Relaxed crystal structures

Pr3InN (Pm-3m), relaxed in r2SCAN+rVV10:
{"group": "Pm-3m", "cell": {"a": 5.061}, "sites": [["Pr", "3c", 0, 0.5, 0.5], ["In", "1a", 0, 0, 0], ["N", "1b", 0.5, 0.5, 0.5]]}

Co3InN (Pm-3m), relaxed in r2SCAN+rVV10:
{"group": "Pm-3m", "cell": {"a": 3.809}, "sites": [["Co", "3c", 0, 0.5, 0.5], ["In", "1a", 0, 0, 0], ["N", "1b", 0.5, 0.5, 0.5]]}

Fe3PtN (Pm-3m), relaxed in r2SCAN+rVV10:
{"group": "Pm-3m", "cell": {"a": 3.835}, "sites": [["Fe", "3c", 0, 0.5, 0.5], ["Pt", "1a", 0, 0, 0], ["N", "1b", 0.5, 0.5, 0.5]]}

Fe3PdN (Pm-3m), relaxed in r2SCAN+rVV10:
{"group": "Pm-3m", "cell": {"a": 3.834}, "sites": [["Fe", "3c", 0, 0.5, 0.5], ["Pd", "1a", 0, 0, 0], ["N", "1b", 0.5, 0.5, 0.5]]}

Fe3PtN (Pm-3m), relaxed in PBEsol:
{"group": "Pm-3m", "cell": {"a": 3.797}, "sites": [["Fe", "3c", 0, 0.5, 0.5], ["Pt", "1a", 0, 0, 0], ["N", "1b", 0.5, 0.5, 0.5]]}

Ni3CdN (Pm-3m), relaxed in r2SCAN+rVV10:
{"group": "Pm-3m", "cell": {"a": 3.803}, "sites": [["Ni", "3c", 0, 0.5, 0.5], ["Cd", "1a", 0, 0, 0], ["N", "1b", 0.5, 0.5, 0.5]]}

Cr3PtN (P-4m2), relaxed in r2SCAN+rVV10:
{"group": "P-4m2", "cell": {"a": 3.91, "c": 3.997}, "sites": [["Cr", "1a", 0, 0, 0], ["Cr", "2g", 0, 0.5, 0.4736], ["Pt", "1b", 0.5, 0.5, 0], ["N", "1d", 0, 0, 0.5]]}

Cr3PtN (Pm-3m), no spin, relaxed in r2SCAN+rVV10:
{"group": "Pm-3m", "cell": {"a": 3.798}, "sites": [["Cr", "3c", 0, 0.5, 0.5], ["Pt", "1a", 0, 0, 0], ["N", "1b", 0.5, 0.5, 0.5]]}

Cr3GeN (P-421m), relaxed in r2SCAN+rVV10:
{"group": "P-42_1m", "cell": {"a": 5.556, "c": 4.02}, "sites": [["Cr", "4e", 0.2128, 0.7128, 0.066], ["Cr", "2b", 0, 0, 0.5], ["Ge", "2c", 0, 0.5, 0.5498], ["N", "2a", 0, 0, 0]]}

Ni3SnN (Pm-3m), relaxed in r2SCAN+rVV10:
{"group": "Pm-3m", "cell": {"a": 3.854}, "sites": [["Ni", "3c", 0, 0.5, 0.5], ["Sn", "1a", 0, 0, 0], ["N", "1b", 0.5, 0.5, 0.5]]}

Ni3HgN (Pm-3m), relaxed in r2SCAN+rVV10:
{"group": "Pm-3m", "cell": {"a": 3.82}, "sites": [["Ni", "3c", 0, 0.5, 0.5], ["Hg", "1a", 0, 0, 0], ["N", "1b", 0.5, 0.5, 0.5]]}

Fe3RhN (Pm-3m), relaxed in r2SCAN+rVV10:
{"group": "Pm-3m", "cell": {"a": 3.826}, "sites": [["Fe", "3c", 0, 0.5, 0.5], ["Rh", "1a", 0, 0, 0], ["N", "1b", 0.5, 0.5, 0.5]]}
